Relaxed structures from a DFT study of interstitial B in Si (Fd-3m)

They can include metastable forms, forms that only their symmetry keeps from distorting, and reference structures, such as a clean host or a free molecule. Many lattices were held, and may come from another functional. Learned potentials proposed many of the starting structures, and made any amorphous part.

A supercell with the defect (1 B and 64 Si atoms, charge -1), relaxed in r2SCAN:
65
Lattice="10.8884 0 0 0 0 10.8885 0 -10.8885 0" pbc="T T T"
Si 4.277 -5.194 0.292
Si 3.479 -7.526 0.479
Si 0.68 -10.206 0.668
Si 6.154 -10.218 0.672
Si 8.849 -7.487 0.674
Si 0.699 -4.759 0.653
Si 3.433 -2.079 0.691
Si 8.868 -2.033 0.684
Si 6.344 -4.584 1.028
Si 2.169 -6.085 1.931
Si 4.791 -8.824 1.974
Si 10.236 -8.824 2.031
Si 10.233 -3.407 2.03
Si 2.057 -0.681 2.009
Si 7.518 -0.662 2.049
Si 7.575 -6.164 2.141
Si 4.824 -3.257 2.2
Si 0.743 -7.444 3.348
Si 3.41 -10.191 3.363
Si 8.871 -10.182 3.402
Si 6.115 -7.497 3.412
Si 3.428 -4.735 3.415
Si 8.883 -4.748 3.433
Si 0.693 -2.033 3.392
Si 6.165 -1.925 3.519
Si 2.042 -8.85 4.725
Si 10.22 -6.125 4.747
Si 7.478 -8.858 4.773
Si 4.761 -6.121 4.77
Si 2.036 -3.4 4.767
Si 7.501 -3.388 4.786
Si 10.211 -0.681 4.761
Si 4.752 -0.626 4.816
Si 0.688 -10.213 6.115
Si 3.388 -7.514 6.103
Si 8.825 -7.479 6.125
Si 0.627 -4.753 6.095
Si 6.131 -4.768 6.128
Si 3.398 -2.068 6.148
Si 8.853 -2.038 6.148
Si 6.118 -10.205 6.162
Si 1.953 -6.155 7.377
Si 10.177 -8.867 7.464
Si 4.763 -8.847 7.484
Si 7.435 -6.147 7.518
Si 4.732 -3.48 7.515
Si 10.194 -3.405 7.505
Si 2.024 -0.708 7.487
Si 7.463 -0.707 7.509
Si 3.396 -10.231 8.822
Si 0.635 -7.489 8.806
Si 3.377 -5.008 8.771
Si 8.808 -10.197 8.855
Si 5.962 -7.438 8.896
Si 8.815 -4.779 8.854
Si 0.693 -2.086 8.876
Si 6.087 -2.086 8.868
B 4.436 -6.467 9.729
Si 2.008 -8.864 10.142
Si 7.437 -8.791 10.19
Si 10.202 -6.115 10.199
Si 2.15 -3.501 10.185
Si 7.491 -3.398 10.234
Si 4.759 -0.683 10.214
Si 10.209 -0.673 10.191

A supercell with the defect (1 B and 64 Si atoms, charge -1), relaxed in HSE06:
65
Lattice="10.8884 0 0 0 0 10.8885 0 -10.8885 0" pbc="T T T"
Si 4.29 -5.183 0.288
Si 3.475 -7.525 0.473
Si 0.68 -10.207 0.668
Si 6.153 -10.219 0.673
Si 8.85 -7.487 0.673
Si 0.704 -4.761 0.654
Si 3.436 -2.084 0.69
Si 8.868 -2.033 0.683
Si 6.352 -4.577 1.042
Si 2.169 -6.088 1.931
Si 4.788 -8.822 1.97
Si 10.237 -8.825 2.03
Si 10.234 -3.408 2.028
Si 2.059 -0.683 2.007
Si 7.519 -0.661 2.049
Si 7.579 -6.166 2.145
Si 4.832 -3.246 2.209
Si 0.743 -7.443 3.348
Si 3.41 -10.191 3.362
Si 8.872 -10.181 3.402
Si 6.114 -7.497 3.411
Si 3.434 -4.735 3.408
Si 8.885 -4.747 3.435
Si 0.694 -2.033 3.392
Si 6.167 -1.916 3.529
Si 2.041 -8.852 4.723
Si 10.22 -6.126 4.747
Si 7.477 -8.858 4.772
Si 4.762 -6.12 4.769
Si 2.039 -3.401 4.762
Si 7.501 -3.388 4.787
Si 10.212 -0.681 4.76
Si 4.749 -0.621 4.821
Si 0.688 -10.214 6.115
Si 3.388 -7.515 6.1
Si 8.823 -7.479 6.125
Si 0.625 -4.751 6.091
Si 6.131 -4.768 6.129
Si 3.398 -2.069 6.148
Si 8.853 -2.038 6.149
Si 6.116 -10.202 6.165
Si 1.945 -6.16 7.368
Si 10.175 -8.869 7.463
Si 4.762 -8.842 7.486
Si 7.434 -6.148 7.518
Si 4.727 -3.485 7.516
Si 10.194 -3.405 7.505
Si 2.024 -0.709 7.487
Si 7.46 -0.708 7.51
Si 3.396 -10.232 8.822
Si 0.634 -7.491 8.805
Si 3.369 -5.018 8.762
Si 8.805 -10.199 8.855
Si 5.958 -7.433 8.9
Si 8.814 -4.779 8.855
Si 0.694 -2.087 8.877
Si 6.083 -2.09 8.87
B 4.435 -6.458 9.734
Si 2.006 -8.866 10.141
Si 7.434 -8.791 10.19
Si 10.204 -6.115 10.199
Si 2.152 -3.506 10.182
Si 7.491 -3.397 10.236
Si 4.758 -0.683 10.215
Si 10.208 -0.673 10.192

A supercell with the defect (1 B and 64 Si atoms, charge -1), relaxed in PBEsol:
65
Lattice="10.8884 0 0 0 0 10.8885 0 -10.8885 0" pbc="T T T"
Si 4.207 -5.174 0.341
Si 3.504 -7.544 0.456
Si 0.7 -4.757 0.647
Si 0.677 -10.211 0.67
Si 6.162 -10.223 0.67
Si 8.856 -7.491 0.673
Si 3.436 -2.086 0.691
Si 8.864 -2.047 0.682
Si 6.327 -4.6 1.026
Si 2.189 -6.081 1.911
Si 4.798 -8.831 1.973
Si 10.244 -8.822 2.034
Si 10.234 -3.41 2.026
Si 2.059 -0.686 2.006
Si 7.527 -0.665 2.044
Si 7.573 -6.177 2.14
Si 4.83 -3.244 2.212
Si 0.759 -7.436 3.339
Si 3.41 -10.192 3.36
Si 8.874 -10.179 3.4
Si 6.11 -7.501 3.416
Si 3.43 -4.731 3.411
Si 8.878 -4.748 3.424
Si 0.692 -2.034 3.391
Si 6.173 -1.908 3.531
Si 2.046 -8.848 4.724
Si 10.222 -6.124 4.737
Si 7.477 -8.861 4.773
Si 4.759 -6.117 4.77
Si 2.037 -3.399 4.765
Si 7.502 -3.389 4.784
Si 10.212 -0.68 4.758
Si 4.747 -0.618 4.825
Si 0.692 -10.213 6.112
Si 3.392 -7.514 6.109
Si 8.827 -7.48 6.118
Si 6.133 -4.768 6.128
Si 0.623 -4.749 6.092
Si 8.855 -2.037 6.145
Si 6.117 -10.199 6.173
Si 3.398 -2.071 6.15
Si 1.948 -6.156 7.376
Si 10.176 -8.871 7.458
Si 4.77 -8.831 7.501
Si 7.437 -6.152 7.515
Si 4.731 -3.482 7.518
Si 10.194 -3.401 7.505
Si 2.025 -0.707 7.487
Si 7.462 -0.711 7.509
Si 3.396 -10.228 8.821
Si 0.628 -7.488 8.803
Si 3.386 -5.018 8.771
Si 8.812 -4.779 8.846
Si 8.806 -10.199 8.852
Si 5.964 -7.419 8.918
Si 0.693 -2.084 8.878
Si 6.082 -2.086 8.868
B 4.437 -6.458 9.758
Si 1.998 -8.866 10.137
Si 7.441 -8.789 10.188
Si 10.199 -6.111 10.195
Si 2.154 -3.501 10.177
Si 7.478 -3.41 10.229
Si 4.757 -0.681 10.215
Si 10.202 -0.676 10.19

A supercell with the defect (1 B and 64 Si atoms, charge -1), relaxed in RPBE:
65
Lattice="10.8884 0 0 0 0 10.8885 0 -10.8885 0" pbc="T T T"
Si 4.223 -5.172 0.332
Si 3.493 -7.539 0.465
Si 0.7 -4.758 0.65
Si 0.678 -10.211 0.67
Si 6.159 -10.22 0.67
Si 8.854 -7.49 0.672
Si 3.436 -2.083 0.691
Si 8.864 -2.042 0.681
Si 6.335 -4.592 1.025
Si 2.18 -6.085 1.92
Si 4.793 -8.829 1.973
Si 10.241 -8.823 2.033
Si 10.233 -3.41 2.027
Si 2.058 -0.685 2.008
Si 7.524 -0.664 2.046
Si 7.573 -6.173 2.138
Si 4.83 -3.247 2.209
Si 0.752 -7.44 3.343
Si 3.41 -10.192 3.362
Si 8.873 -10.181 3.4
Si 6.112 -7.5 3.413
Si 3.431 -4.734 3.41
Si 8.879 -4.749 3.426
Si 0.693 -2.035 3.391
Si 6.171 -1.912 3.528
Si 2.044 -8.85 4.724
Si 10.221 -6.126 4.741
Si 7.477 -8.86 4.772
Si 4.761 -6.12 4.769
Si 2.038 -3.401 4.764
Si 7.502 -3.389 4.784
Si 10.212 -0.681 4.759
Si 4.747 -0.62 4.824
Si 0.69 -10.213 6.113
Si 3.391 -7.514 6.105
Si 8.826 -7.479 6.121
Si 6.133 -4.768 6.127
Si 0.624 -4.75 6.092
Si 3.398 -2.07 6.149
Si 8.854 -2.037 6.146
Si 6.117 -10.199 6.17
Si 1.95 -6.155 7.375
Si 10.176 -8.87 7.46
Si 4.766 -8.834 7.496
Si 7.436 -6.15 7.516
Si 4.73 -3.481 7.516
Si 10.194 -3.402 7.505
Si 2.024 -0.708 7.488
Si 7.462 -0.709 7.509
Si 3.396 -10.23 8.822
Si 0.632 -7.489 8.804
Si 3.385 -5.015 8.77
Si 8.814 -4.779 8.848
Si 8.807 -10.199 8.853
Si 5.965 -7.423 8.913
Si 0.695 -2.086 8.878
Si 6.083 -2.086 8.866
B 4.438 -6.459 9.753
Si 2 -8.867 10.14
Si 7.441 -8.79 10.188
Si 10.201 -6.112 10.196
Si 2.154 -3.502 10.18
Si 7.483 -3.405 10.228
Si 4.758 -0.682 10.215
Si 10.205 -0.677 10.19
